Relaxed structures: amorphous Ge11Ag6Se43Te40

A learned potential made each cell by melting and quenching, and DFT then relaxed it at 0 K.

A cell of the glass, with its volume free (6 Ag, 11 Ge, 43 Se and 40 Te atoms), relaxed in r2SCAN+rVV10:
100
Lattice="14.548 0 0 0 14.548 0 0 0 14.548" pbc="T T T"
Te 9.428 1.268 0.355
Se 1.876 2.566 0.39
Te 7.101 11.692 0.365
Te 11.913 12.82 0.373
Se 2.227 13.182 0.628
Se 7.026 2.116 0.729
Se 12.076 5.072 0.92
Te 0.88 7.764 0.86
Se 3.703 6.073 1.236
Te 13.729 10.828 1.237
Ge 9.823 5.763 1.289
Te 5.69 0.064 1.473
Ge 1.881 0.666 1.816
Se 0.848 4.054 2.036
Te 9.385 8.196 1.965
Se 3.916 10.407 2.403
Se 8.713 11.516 2.417
Ag 11.941 9.167 2.528
Te 13.33 6.604 2.565
Te 4.824 4.25 2.734
Te 5.697 8.57 2.693
Se 14.363 0.412 2.964
Te 10.449 0.543 3.009
Se 9.124 4.205 2.969
Te 3.639 1.193 3.735
Ge 0.193 2.588 3.796
Se 1.373 7.955 3.768
Ge 7.126 10.439 3.863
Ag 13.363 11.525 3.882
Te 7.07 5.313 3.974
Te 8.043 0.933 4.317
Ge 2.502 9.932 4.304
Se 1.464 12.121 4.31
Se 5.485 12.183 4.34
Se 12.714 3.313 4.756
Te 10.571 6.864 5.032
Te 11.517 12.997 5.291
Se 1.973 2.508 5.393
Te 11.266 9.622 5.41
Se 8.178 10.035 5.901
Se 13.818 5.052 6.026
Te 7.257 13.154 5.968
Te 13.983 9.145 6.066
Te 3.964 6.86 6.246
Se 3.587 9.594 6.372
Se 5.657 0.647 6.472
Se 8.862 3.263 6.528
Ag 8.214 7.4 6.585
Te 2.325 13.072 6.621
Se 4.812 4.176 6.865
Te 0.262 0.285 7.111
Se 11.94 5.914 7.088
Te 10.885 1.944 7.393
Se 1.855 6.782 7.82
Te 12.756 13.088 7.799
Se 5.7 7.516 8.062
Te 8.684 5.147 8.294
Se 5.972 11.991 8.406
Se 6.758 1.346 8.465
Ge 6.072 5.153 8.559
Te 2.091 4.297 8.789
Te 13.731 9.796 8.763
Ag 12.457 3.641 8.873
Se 9.403 13.237 9.115
Se 3.623 14.042 9.418
Se 14.097 7.26 9.537
Se 10.401 7.744 9.487
Ge 7.084 13.725 9.487
Ge 10.215 0.861 9.712
Te 2.152 11.688 9.698
Te 9.928 10.198 9.962
Se 0.015 4.323 10.238
Se 12.494 0.799 10.52
Te 2.216 1.144 10.679
Se 5.658 4.33 10.755
Te 7.355 10.027 10.947
Te 8.584 2.176 11.179
Se 11.403 4.423 11.239
Se 2.74 8.945 11.317
Te 0.44 12.694 11.398
Te 3.33 5.22 11.527
Ge 10.895 6.649 11.582
Ge 0.492 8.023 11.603
Te 6.911 14.438 11.981
Se 13.501 9.77 12.197
Se 8.558 6.531 12.327
Se 5.019 12.333 12.62
Se 3.709 1.557 12.749
Se 10.992 11.973 12.777
Te 12.513 1.847 12.866
Se 0.64 6.253 13.159
Te 11.921 8.2 13.443
Ag 8.966 13.413 13.494
Te 8.105 9.286 13.58
Te 5.118 5.976 13.668
Te 2.933 9.657 13.753
Se 8.671 4.834 13.947
Ge 4.085 14.026 13.936
Ag 5.482 8.739 14.05
Se 13.738 14.461 13.972

A cell of the glass, with its volume free (6 Ag, 11 Ge, 43 Se and 40 Te atoms), relaxed in r2SCAN+rVV10:
100
Lattice="14.6319 0 0 0 14.6319 0 0 0 14.6319" pbc="T T T"
Se 7.237 12.272 0.033
Te 6.246 0.542 0.122
Se 5.369 3.017 0.102
Te 10.995 6.646 0.053
Ge 10.101 9.231 0.101
Te 3.311 11.853 0.148
Te 8.196 5.901 0.246
Te 13.902 13.444 0.536
Se 11.764 10.813 0.901
Se 13.898 7.223 0.968
Te 0.937 0.999 1.053
Te 4.832 9.658 1.075
Te 8.666 3.379 1.224
Se 8.393 9.069 1.758
Ge 2.947 6.596 2.016
Te 4.695 13.903 1.982
Ge 8.252 11.428 2.085
Se 12.681 2.715 2.203
Te 11.395 0.488 2.324
Te 1.037 4.772 2.339
Se 0.931 10.342 2.364
Se 5.16 5.818 2.462
Ag 12.981 9.024 2.587
Se 10.497 12.038 2.583
Ge 10.67 3.898 2.907
Te 11.186 6.462 3.025
Te 2.963 2.962 3.263
Ge 2.487 8.723 3.31
Se 0.677 14.35 3.51
Se 6.347 1.084 3.553
Se 4.524 9.924 3.6
Se 7.195 11.923 4.182
Te 12.79 13.848 4.48
Se 7.674 7.197 4.732
Ge 0.224 10.416 4.673
Te 8.305 14.144 4.705
Ge 5.623 5.921 4.821
Se 10.251 2.761 4.988
Se 12.59 9.965 5.044
Ag 13.247 7.424 5.067
Te 1.806 1.597 5.324
Se 1.369 8.454 5.413
Se 5.413 2.052 5.533
Se 1.458 12.238 5.585
Se 6.746 3.956 5.668
Te 13.82 4.929 5.924
Se 3.758 6.612 5.964
Se 10.614 12.861 6.035
Se 9.8 4.733 6.228
Te 7.663 8.986 6.518
Te 13.528 0.833 6.982
Se 2.861 3.413 7.221
Se 4.65 10.194 7.329
Te 2.27 10.967 7.728
Te 11.811 4.953 7.773
Ag 1.178 5.352 7.813
Ge 11.347 14.268 7.805
Ag 4.203 7.463 8.394
Se 2.754 13.528 8.381
Te 9.448 1.248 8.501
Se 13.799 11.944 8.65
Se 10.881 9.409 8.697
Te 8.7 7.803 8.786
Se 6.273 6.081 8.937
Se 1.64 7.595 8.954
Se 12.802 8.09 8.967
Se 5.611 1.344 9.057
Ag 5.744 11.572 9.173
Se 8.323 11.721 9.189
Te 3.029 1.902 9.282
Se 14.398 1.178 9.51
Ge 0.647 13.607 9.485
Se 11.821 12.839 9.694
Se 13.898 4.493 10.382
Te 8.897 13.827 10.387
Te 8.484 3.92 10.974
Te 3.381 7.769 10.979
Se 11.848 3.514 11.054
Te 6.634 1.823 11.327
Se 2.293 10.271 11.268
Se 5.187 13.015 11.307
Ge 12.667 7.795 11.353
Te 6.747 5.978 11.489
Se 10.425 7.114 11.785
Se 14.38 6.21 12.021
Te 1.069 12.839 11.958
Te 3.05 0.34 12.289
Te 5.83 9.098 12.309
Te 9.536 9.941 12.266
Ge 4.298 11.161 12.341
Te 4.223 3.229 12.445
Te 13.17 9.972 12.739
Te 12.628 14.036 12.783
Te 0.768 2.044 12.955
Se 9.216 12.357 13.374
Te 12.208 3.383 13.623
Te 10.607 1.127 13.689
Te 0.683 8.487 13.865
Ag 1.959 4.242 14.053
Se 3.101 6.535 14.285

A cell of the glass, with its volume free (6 Ag, 11 Ge, 43 Se and 40 Te atoms), relaxed in r2SCAN+rVV10:
100
Lattice="14.6206 0 0 0 14.6206 0 0 0 14.6206" pbc="T T T"
Te 7.286 3.44 0.059
Se 10.488 5.917 0.067
Ag 0.707 12.486 0.505
Se 7.211 13.255 0.486
Te 9.987 10.957 1.025
Se 9.09 14.616 0.992
Se 2.324 1.854 1.073
Te 5.174 4.762 1.157
Te 0.788 8.264 1.151
Se 3.282 8.67 1.172
Se 12.865 1.51 1.506
Te 5.421 0.063 1.643
Ge 8.805 8.681 1.595
Te 9.396 4.197 1.655
Ge 13.81 3.693 1.845
Se 6.499 9.214 1.972
Te 13.379 12.32 2.493
Te 1.982 14.344 2.577
Te 12.43 8.818 2.811
Te 1.491 3.814 3.017
Ge 13.997 0.198 3.115
Se 12.434 4.966 3.32
Ge 8.801 14.001 3.292
Se 10.085 7.781 3.409
Te 9.493 11.552 3.703
Se 6.549 14.338 3.975
Se 3.903 7.174 4.054
Ge 6.055 8.255 4.085
Se 4.285 11.101 4.273
Se 7.586 6.476 4.515
Se 8.707 2.527 4.683
Te 2.007 9.781 4.695
Se 10.176 0.629 4.766
Te 0.714 12.259 4.783
Te 3.23 0.978 4.878
Te 14.54 5.352 4.969
Se 13.808 0.844 5.332
Se 5.657 3.898 5.291
Te 13.464 8.529 5.33
Se 5.862 10.053 5.646
Te 10.258 4.289 5.657
Ge 4.331 5.794 5.962
Se 12.064 10.742 6.226
Ag 12.805 13.308 6.305
Te 2.914 13.315 6.709
Se 2.32 4.964 6.761
Ge 7.716 6.792 6.912
Se 8.904 8.864 6.984
Te 4.463 2.544 7.127
Se 9.199 12.732 7.445
Se 6.354 0.86 7.775
Se 8.906 4.917 7.799
Se 5.499 6.806 7.802
Te 13.667 3.408 7.892
Te 1.06 0.192 8.25
Te 12.535 5.884 8.328
Se 0.035 7.388 8.3
Te 2.923 9.089 8.384
Se 1.837 11.343 8.58
Te 11.236 13.784 8.581
Se 10.05 1.543 8.819
Te 12.407 10.568 8.757
Te 5.92 11.25 9.023
Ag 14.161 12.669 9.155
Te 9.608 9.175 9.542
Ge 8.413 11.723 9.465
Se 2.649 1.089 10.094
Te 6.104 1.959 10.102
Ag 8.188 3.58 10.23
Se 13.609 2.427 10.264
Te 3.247 4.863 10.353
Se 7.61 7.678 10.476
Ge 11.263 2.32 10.697
Se 3.699 8.674 10.831
Te 0.509 7.443 10.856
Ge 5.972 9.373 10.889
Se 9.067 13.055 11.244
Se 10.284 4.329 11.41
Te 12.524 6.555 11.413
Ag 5.353 12.376 11.562
Te 5.641 5.049 11.706
Se 2.75 12.311 11.76
Te 13.866 13.158 11.983
Se 1.935 3.67 12.14
Se 11.172 10.388 12.106
Te 6.689 0.026 12.157
Ge 2.674 0.004 12.268
Se 11.232 1.45 12.937
Ag 8.754 10.916 12.912
Se 6.283 10.254 13.033
Se 11.644 13.749 13.097
Se 4.518 1.061 13.373
Te 12.161 8.512 13.513
Te 0.317 9.925 13.514
Te 0.562 0.48 13.745
Te 1.411 5.607 13.836
Te 4.574 6.728 13.819
Te 2.959 11.058 14.148
Se 13.689 4.488 14.204
Se 8.699 7.353 14.237

A cell of the glass, with its volume free (6 Ag, 11 Ge, 43 Se and 40 Te atoms), relaxed in r2SCAN+rVV10:
100
Lattice="14.5175 0 0 0 14.5175 0 0 0 14.5175" pbc="T T T"
Se 9.161 3.932 0.087
Se 1.672 5.454 0.138
Te 12.979 8.368 0.202
Te 0.339 1.138 0.338
Se 2.268 12.009 0.268
Ge 3.869 13.763 0.264
Se 13.077 11.769 0.496
Se 9.565 9.989 0.682
Se 6.004 12.769 0.689
Te 11.207 2.813 1.035
Ge 0.336 13.11 1.133
Se 10.348 13.451 1.108
Te 4.773 5.324 1.627
Te 3.355 1.449 1.744
Se 0.049 4.931 1.884
Se 8.564 0.229 1.994
Se 9.125 6.303 2.425
Te 3.301 7.493 2.421
Se 6.384 9.303 2.448
Ge 9.952 8.592 2.618
Se 12.317 8.297 2.691
Ge 5.771 11.551 2.728
Se 5.618 1.661 3.031
Te 10.049 1.97 3.439
Se 3.5 11.565 3.414
Te 6.793 5.606 3.542
Se 0.639 13.384 3.506
Ge 1.492 5.889 3.553
Te 12.895 14.496 3.716
Se 11.387 12.344 4.203
Te 12.24 4.245 4.316
Te 7.208 12.89 4.448
Se 2.253 3.985 4.736
Se 9.438 9.503 4.697
Ag 9.518 4.659 4.803
Ge 7.048 8.718 4.799
Se 0.228 7.472 4.854
Te 12.932 10.616 5.151
Ge 5.147 1.95 5.363
Se 4.167 8.281 5.511
Ge 3.895 10.676 5.571
Te 4.688 4.534 5.792
Se 3.15 0.717 5.874
Te 6.435 11.021 6.31
Se 7.161 1.518 6.478
Se 10.639 1.184 6.704
Se 2.197 11.565 6.824
Se 0.01 1.899 6.92
Te 13.219 4.07 6.869
Te 7.71 4.258 6.892
Te 1.806 7.416 6.908
Te 12.755 14.455 7.294
Te 10.848 7.191 7.423
Te 9.845 12.995 7.626
Te 7.866 7.176 7.695
Se 13.066 10.794 7.737
Ge 3.312 0.392 8.243
Te 4.851 7.208 8.229
Se 14.458 6.571 8.641
Ge 11.199 9.558 8.62
Se 9.11 10.668 8.562
Se 4.868 13.158 8.56
Te 10.802 3.305 8.82
Ag 2.473 9.943 8.808
Te 2.403 4.145 9.143
Se 1.179 14.133 9.119
Se 5.076 9.495 9.243
Te 6.732 0.159 9.571
Se 4.113 2.197 9.582
Te 11.3 13.744 9.931
Te 0.235 8.798 9.98
Te 11.321 5.845 10.098
Te 7.065 4.118 10.363
Ag 8.527 6.487 10.482
Se 8.988 2.386 10.624
Te 2.09 12.155 10.604
Te 13.148 2.135 10.727
Te 4.053 5.831 10.721
Ag 0.342 4.494 11.019
Se 11.656 9.223 10.977
Se 9.232 8.966 11.431
Se 14.446 11.383 11.493
Te 6.173 8.188 11.838
Te 9.467 12.419 11.906
Te 6.699 13.397 12.026
Se 0.425 0.649 12.347
Te 0.455 7.24 12.263
Te 12.379 4.2 12.418
Se 4.054 0.03 12.564
Ag 13.06 13.255 12.815
Se 6.157 3.915 12.899
Se 4.492 9.923 12.928
Se 1.781 3.66 13.193
Te 10.587 0.057 13.34
Ag 4.069 2.464 13.588
Ge 9.362 8.156 13.717
Te 2.745 8.331 13.808
Se 7.264 7.081 13.973
Te 7.397 2.078 14.104
Se 11.207 6.625 14.068

A cell of the glass, with its volume free (6 Ag, 11 Ge, 43 Se and 40 Te atoms), relaxed in r2SCAN+rVV10:
100
Lattice="14.6596 0 0 0 14.6596 0 0 0 14.6596" pbc="T T T"
Te 2.618 4.513 0.041
Te 12.66 0.263 0.131
Ge 12.636 8.5 0.111
Te 11.65 10.939 0.06
Se 0.34 8.594 0.447
Te 7.727 11.479 0.459
Ge 6.48 8.145 0.694
Se 4.178 2.707 0.76
Ag 3.242 11.133 0.796
Se 7.953 2.659 1.386
Te 7.501 14.642 1.391
Ge 2.339 1.173 1.569
Se 6.17 5.987 1.588
Se 3.778 13.803 1.636
Te 13.963 12.238 1.684
Se 11.946 6.982 1.771
Te 0.589 4.471 2.004
Te 8.696 5.783 2.007
Ag 11.97 1.908 2.19
Se 10.131 10.804 2.155
Se 6.093 9.823 2.283
Ge 14.616 9.688 2.602
Ag 9.845 8.24 2.969
Se 2.871 7.718 3.159
Se 10.005 0.426 3.341
Te 2.389 10.388 3.362
Se 1.18 12.993 3.412
Ge 8.455 2.162 3.649
Se 12.235 3.907 3.81
Se 2.427 1.384 3.979
Se 4.227 4.56 3.958
Te 13.945 7.339 3.998
Ge 2.012 3.669 4.087
Te 7.905 9.646 4.557
Ag 9.567 11.835 4.611
Se 6.508 1.252 4.713
Te 9.526 4.358 4.866
Te 4.71 7.47 4.936
Te 13.288 13.553 4.854
Se 12.511 10.568 5.178
Se 13.489 2.652 5.407
Te 11.51 8.128 5.419
Ge 5.477 3.211 5.547
Se 7.076 4.915 5.968
Te 10.563 13.934 5.994
Se 0.654 7.972 6.137
Se 3.543 13.627 6.152
Te 0.652 4.216 6.254
Se 4.704 9.631 6.36
Ge 14.099 9.868 6.849
Se 9.335 9.445 6.863
Se 10.503 3.193 7.013
Se 1.26 11.326 7.136
Ge 0 13.319 7.108
Se 1.794 0.273 7.183
Se 4.087 2.778 7.374
Se 8.479 7.29 7.398
Te 3.672 5.979 7.527
Te 5.422 13.56 7.844
Te 8.208 2.773 8.192
Se 10.853 12.424 8.166
Te 3.699 8.592 8.512
Se 12.76 5.802 8.591
Ge 12.929 13.208 8.899
Te 12.718 9.486 9.089
Se 4.773 11.73 9.464
Te 7.145 10.099 9.564
Ge 9.217 7.05 9.685
Te 12.536 0.962 9.765
Te 0.097 7.078 9.806
Te 9.139 0.833 9.947
Te 5.427 1.915 9.915
Te 2.334 5.283 9.95
Se 0.437 1.574 9.977
Se 11.011 5.456 10.12
Te 1.857 14.121 10.266
Se 13.644 11.462 10.438
Se 9.536 9.203 10.564
Se 7.702 12.37 10.581
Se 7.358 6.052 10.785
Ag 3.117 2.718 11.107
Te 1.885 9.866 11.41
Se 9.867 12.26 11.472
Se 6.309 2.596 12.218
Te 8.976 2.429 12.256
Se 12.183 7.753 12.589
Te 12.114 2.21 12.838
Te 13.697 5.681 12.798
Se 2.965 8.065 12.83
Se 1.282 3.212 12.913
Te 5.466 8.718 12.903
Te 2.166 13.826 12.996
Te 8.536 5.914 13.065
Te 5.28 11.575 13.547
Te 8.97 13.596 13.611
Te 0.956 11.364 13.726
Se 8.492 8.342 13.991
Ag 0.551 1.108 14.412
Te 11.876 4.39 14.551
Se 5.322 14.446 14.578

A cell of the glass, with its volume free (6 Ag, 11 Ge, 43 Se and 40 Te atoms), relaxed in r2SCAN+rVV10:
100
Lattice="14.5529 0 0 0 14.5529 0 0 0 14.5529" pbc="T T T"
Ge 0.82 10.517 0.148
Se 1.574 12.804 0.083
Se 5.985 2.9 0.176
Se 14.353 5.392 0.238
Te 11.212 11.211 0.25
Se 9.414 9.378 0.253
Te 7.746 1.237 0.95
Te 13.242 13.952 1.05
Te 8.743 4.73 1.25
Te 3.855 12.355 1.213
Ge 0.866 3.57 1.27
Se 10.892 6.114 1.322
Te 5.472 6.355 1.927
Te 6.173 9.018 1.894
Te 2.693 6.802 2.244
Se 10.123 8.164 2.175
Se 0.157 9.869 2.316
Se 10.945 14.525 2.29
Ge 10.397 12.197 2.533
Te 4.88 0.745 2.569
Se 13.627 2.512 2.556
Te 14.145 6.768 2.562
Se 2.614 4.264 2.744
Te 7.792 11.981 3.141
Te 4.038 9.847 3.596
Te 5.892 3.134 3.726
Se 10.055 3.194 3.903
Te 13.786 11.981 3.978
Te 13.098 4.435 4.127
Se 11.371 11.171 4.442
Se 7.87 14.153 4.503
Ag 11.506 1.23 4.685
Se 1.917 2.018 4.949
Te 5.146 13.797 4.9
Se 10.864 6.898 4.971
Te 2.274 12.737 4.973
Se 0.015 8.124 5.215
Te 8.11 9.877 5.255
Se 7.542 5.805 5.606
Se 4.715 8.346 5.575
Ge 8.685 3.734 5.725
Se 13.228 14.16 5.722
Se 6.894 2.131 5.847
Te 2.881 6.457 5.831
Ge 0.963 0.147 6.102
Te 0.497 3.775 6.157
Ag 0.601 10.635 6.157
Ge 12.633 7.597 6.44
Te 9.273 7.362 6.957
Te 4.483 4.629 7.2
Te 7.072 11.222 7.364
Se 11.527 9.249 7.634
Te 10.651 1.249 7.669
Se 12.914 5.532 7.652
Se 9.597 3.556 7.936
Se 8.858 14.008 8.043
Se 3.687 13.312 8.094
Te 4.358 10.375 8.43
Te 1.346 0.429 8.71
Se 4.933 7.775 8.784
Te 0.065 10.208 8.841
Te 2.363 4.427 9.01
Se 5.927 1.636 9.177
Te 1.369 7.68 9.206
Se 13.859 2.169 9.443
Te 13.049 13.153 9.441
Ge 4.861 14.192 9.919
Te 13.507 6.543 10.004
Te 8.398 9.328 10.046
Te 11.056 11.354 10.187
Ge 11.903 0.909 10.284
Se 7.251 5.511 10.324
Ge 8.431 14.01 10.42
Se 1.564 11.656 10.532
Se 6.538 12.565 10.481
Ge 5.632 7.159 10.972
Se 3.445 10.425 10.953
Te 7.63 1.837 11.151
Se 10.188 7.939 11.233
Te 3.597 3.878 11.426
Te 10.998 4.465 11.562
Ge 8.947 6.028 11.938
Se 9.88 12.821 11.914
Se 3.531 14.379 11.852
Ag 1.724 7.758 11.992
Te 0.444 2.015 12.338
Te 6.604 9.182 12.287
Se 3.93 6.212 12.431
Te 13.682 10.357 12.651
Ag 5.109 1.553 12.794
Se 13.658 7.85 12.774
Te 13.452 14.24 12.796
Se 9.717 1.31 13.537
Ag 5.24 13.228 13.485
Se 11.304 3.031 13.635
Se 7.736 6.26 13.994
Se 2.548 8.967 14.201
Ag 4.823 10.262 14.225
Se 7.676 13.584 14.297
Se 1.88 1.9 14.52
